Relaxed structures: Cmc21 Ca3Ti2O7(110) on 4H SiC(11-20)

1 cell of Ca3Ti2O7(110) on 1 of SiC(11-20), with [001] along [1-100]; the film is strained by −0.1% and −2.1% in the plane and +1.0% along its normal. The learned potential PET-MAD placed the film on the substrate, for up to three pairs of terminations. DFT then relaxed up to 6 Å on each side of the interface, with the rest of the substrate held and the rest of the film rigid, and the same atoms of each slab alone.

The interface (48 C, 24 Ca, 56 O, 48 Si and 16 Ti atoms), relaxed in r2SCAN+rVV10:
192
Lattice="5.3243 0 0 0 10.0628 0 0 0 51.84" pbc="T T F"
C 2.645 1.851 6.508
C 2.679 6.88 6.513
C 0.902 4.351 6.59
C 4.418 9.383 6.591
Si 2.85 0.123 6.75
Si 1.081 2.62 6.778
Si 2.468 5.153 6.754
Si 4.242 7.652 6.78
C 5.302 1.866 8.046
Si 3.545 2.509 7.999
C 3.55 4.388 8.044
Si 5.302 5.022 8.025
C 0.02 6.898 8.047
Si 1.777 7.544 8
C 1.769 9.423 8.044
Si 0.018 10.053 8.027
C 2.665 1.886 9.584
Si 0.885 2.518 9.615
C 0.871 4.41 9.596
Si 2.649 5.029 9.611
C 2.658 6.919 9.583
Si 4.438 7.549 9.615
C 4.45 9.441 9.599
Si 2.672 10.06 9.611
C 5.322 1.882 11.135
Si 3.547 2.513 11.129
C 3.547 4.406 11.132
Si 5.322 5.027 11.135
C 0.002 6.913 11.135
Si 1.776 7.545 11.129
C 1.777 9.437 11.133
Si 0.002 10.059 11.135
C 2.662 1.884 12.669
Si 0.887 2.515 12.669
C 0.887 4.407 12.669
Si 2.662 5.03 12.669
C 2.662 6.916 12.669
Si 4.437 7.546 12.669
C 4.437 9.438 12.669
Si 2.662 10.062 12.669
C 0 1.884 14.206
Si 3.549 2.515 14.206
C 3.549 4.407 14.206
Si 0 5.03 14.206
C 0 6.916 14.206
Si 1.775 7.546 14.206
C 1.775 9.438 14.206
Si 0 10.062 14.206
C 2.662 1.884 15.743
Si 0.887 2.515 15.743
C 0.887 4.407 15.743
Si 2.662 5.03 15.743
C 2.662 6.916 15.743
Si 4.437 7.546 15.743
C 4.437 9.438 15.743
Si 2.662 10.062 15.743
C 0 1.884 17.28
Si 3.549 2.515 17.28
C 3.549 4.407 17.28
Si 0 5.03 17.28
C 0 6.916 17.28
Si 1.775 7.546 17.28
C 1.775 9.438 17.28
Si 0 10.062 17.28
Si 2.658 0.007 18.805
C 2.663 1.89 18.832
C 0.879 4.407 18.836
Si 2.66 5.021 18.819
C 2.675 6.908 18.788
Si 4.442 7.547 18.812
C 4.431 9.44 18.814
Si 0.881 2.513 18.851
C 0.026 6.913 20.346
Si 1.797 7.551 20.296
C 1.767 9.445 20.309
Si 5.316 0.001 20.352
C 5.322 1.887 20.417
Si 3.542 2.523 20.389
C 3.534 4.406 20.354
Si 5.313 5.017 20.389
C 2.712 6.887 21.801
Si 2.625 0.035 21.861
C 2.651 1.902 21.945
Si 2.641 4.991 21.914
Si 4.47 7.546 21.874
C 4.377 9.432 21.886
Si 0.875 2.517 22.024
C 0.854 4.402 21.968
Si 1.821 7.728 23.154
C 1.645 9.487 23.241
Si 0.005 0.092 23.307
C 3.49 4.367 23.423
C 0.139 6.877 23.413
Si 3.576 2.536 23.464
Si 5.197 4.977 23.494
C 5.294 1.881 23.576
O 2.972 7.588 24.385
O 4.705 9.594 24.886
O 3.033 1.833 24.967
O 0.406 4.633 25.04
Ca 2.282 5.668 25.082
Ti 4.75 7.726 25.08
Ca 2.25 9.532 25.576
Ti 4.624 1.393 25.986
O 0.936 7.521 26.259
Ca 1.788 2.949 26.461
O 3.719 7.171 26.695
O 0.929 0.729 26.981
O 4.759 2.911 26.955
Ca 4.79 5.151 27.143
O 2.21 5.009 27.238
O 3.612 0.485 27.334
Ti 2.128 6.894 27.758
Ca 4.911 8.708 28.194
O 2.05 8.672 28.481
Ti 2.034 0.581 28.616
O 0.505 6.423 28.711
O 2.177 2.44 28.812
Ca 4.543 2.192 29.128
O 3.134 6.367 29.275
O 0.553 0.454 29.795
Ca 1.942 4.507 29.809
O 4.841 4.262 30.076
O 3.224 0.377 30.249
Ti 4.738 6.187 30.257
O 4.684 8.146 30.406
Ca 2.257 8.042 30.792
Ti 4.739 9.9 31.299
O 0.973 6.158 31.455
Ca 1.931 1.471 31.823
O 3.638 6.051 31.85
O 2.176 3.727 32.038
O 4.834 1.576 32.148
O 0.977 9.314 32.337
Ca 4.594 3.831 32.362
O 3.638 9.207 32.734
Ti 2.077 5.462 32.89
Ca 4.92 7.321 33.395
O 2.023 7.218 33.781
O 0.564 4.922 33.939
Ti 2.076 9.178 33.933
O 2.174 1.04 34.112
Ca 4.589 0.788 34.333
O 3.225 4.81 34.332
Ca 1.925 3.068 35.107
O 0.562 9.109 35.109
O 4.841 2.817 35.329
Ti 4.738 4.742 35.51
O 3.224 8.994 35.502
O 4.684 6.701 35.659
Ca 2.257 6.597 36.045
Ti 4.739 8.455 36.552
O 0.973 4.712 36.708
Ca 1.931 0.025 37.076
O 3.638 4.605 37.103
O 2.176 2.281 37.291
O 4.834 0.13 37.401
Ca 4.594 2.386 37.615
O 0.977 7.869 37.59
O 3.638 7.761 37.987
Ti 2.077 4.016 38.143
Ca 4.92 5.875 38.647
O 2.023 5.772 39.034
O 0.564 3.477 39.192
Ti 2.076 7.732 39.186
O 2.174 9.657 39.365
O 3.225 3.364 39.584
Ca 4.589 9.405 39.586
Ca 1.936 1.611 40.397
O 0.562 7.646 40.358
O 4.896 1.339 40.567
Ti 4.691 3.286 40.77
O 3.226 7.593 40.798
O 4.659 5.245 40.874
Ca 2.249 5.139 41.23
Ti 4.699 6.947 41.809
O 0.999 3.293 41.926
O 3.634 3.06 42.287
Ca 1.96 8.555 42.559
O 2.231 0.815 42.723
Ca 4.572 0.876 42.767
O 1.026 6.342 42.771
O 4.886 8.686 42.803
O 3.665 6.233 43.2
Ti 1.82 2.572 43.396
Ca 4.61 4.25 44.018
O 0.329 2.163 44.278
O 2.348 4.129 44.412
Ti 1.817 6.028 44.407
Ca 4.543 7.724 44.816
O 2.273 7.755 44.855
O 0.29 5.847 45.326

The strained slab of Cmc21 Ca3Ti2O7(110) alone (24 Ca, 56 O and 16 Ti atoms), relaxed in r2SCAN+rVV10:
96
Lattice="5.3243 0 0 0 10.0628 0 0 0 34.56" pbc="T T F"
O 2.955 8.119 6.677
O 4.945 6.212 7.136
Ca 1.89 6.239 7.172
Ti 4.485 7.93 7.583
O 5.048 9.816 7.589
O 2.995 1.695 7.723
Ca 1.965 9.681 8.034
Ti 4.493 1.307 8.596
O 0.995 7.698 8.813
Ca 1.937 2.994 9.236
O 2.236 5.253 9.18
O 3.687 7.611 9.217
O 4.892 3.067 9.266
Ca 4.648 5.395 9.423
O 0.962 0.831 9.74
O 3.661 0.578 10.062
Ti 2.05 6.982 10.194
Ca 4.933 8.799 10.765
O 2.004 8.691 11.127
Ti 2.048 0.595 11.249
O 0.578 6.332 11.201
O 2.255 2.54 11.447
Ca 4.633 2.259 11.596
O 3.24 6.29 11.632
O 0.578 0.526 12.438
Ca 1.979 4.55 12.445
O 4.86 4.261 12.632
O 3.242 0.376 12.804
Ti 4.757 6.186 12.812
O 4.703 8.145 12.962
Ca 2.276 8.041 13.348
Ti 4.758 9.899 13.855
O 0.992 6.156 14.011
Ca 1.95 1.47 14.379
O 3.657 6.049 14.406
O 2.195 3.726 14.593
O 4.853 1.574 14.704
Ca 4.612 3.83 14.918
O 0.995 9.313 14.893
O 3.656 9.206 15.29
Ti 2.095 5.46 15.446
Ca 4.939 7.319 15.95
O 2.042 7.217 16.337
O 0.582 4.921 16.495
Ti 2.095 9.176 16.489
O 2.192 1.038 16.668
Ca 4.608 0.787 16.889
O 3.244 4.808 16.887
Ca 1.943 3.067 17.663
O 0.58 9.107 17.665
O 4.86 2.815 17.885
Ti 4.757 4.74 18.065
O 3.242 8.993 18.057
O 4.703 6.699 18.215
Ca 2.276 6.596 18.601
Ti 4.758 8.454 19.108
O 0.992 4.71 19.264
Ca 1.95 0.024 19.632
O 3.657 4.604 19.659
O 2.195 2.28 19.846
O 4.853 0.129 19.956
O 0.995 7.867 20.146
Ca 4.612 2.385 20.171
O 3.656 7.76 20.543
Ti 2.095 4.015 20.699
Ca 4.939 5.874 21.203
O 2.042 5.771 21.59
O 0.582 3.475 21.748
Ti 2.095 7.731 21.742
O 2.192 9.656 21.921
O 3.244 3.363 22.14
Ca 4.608 9.404 22.142
O 0.581 7.645 22.913
Ca 1.954 1.609 22.953
O 4.915 1.338 23.123
Ti 4.71 3.285 23.325
O 4.678 5.243 23.43
O 3.244 7.591 23.354
Ca 2.268 5.138 23.786
Ti 4.718 6.945 24.365
O 1.018 3.292 24.482
O 3.653 3.059 24.843
Ca 1.979 8.553 25.115
O 2.25 0.813 25.279
Ca 4.591 0.875 25.323
O 1.045 6.341 25.326
O 4.904 8.685 25.359
O 3.683 6.232 25.756
Ti 1.839 2.57 25.951
Ca 4.629 4.248 26.574
O 0.348 2.162 26.833
O 2.366 4.128 26.968
Ti 1.835 6.027 26.962
Ca 4.562 7.722 27.372
O 2.291 7.753 27.411
O 0.309 5.845 27.882
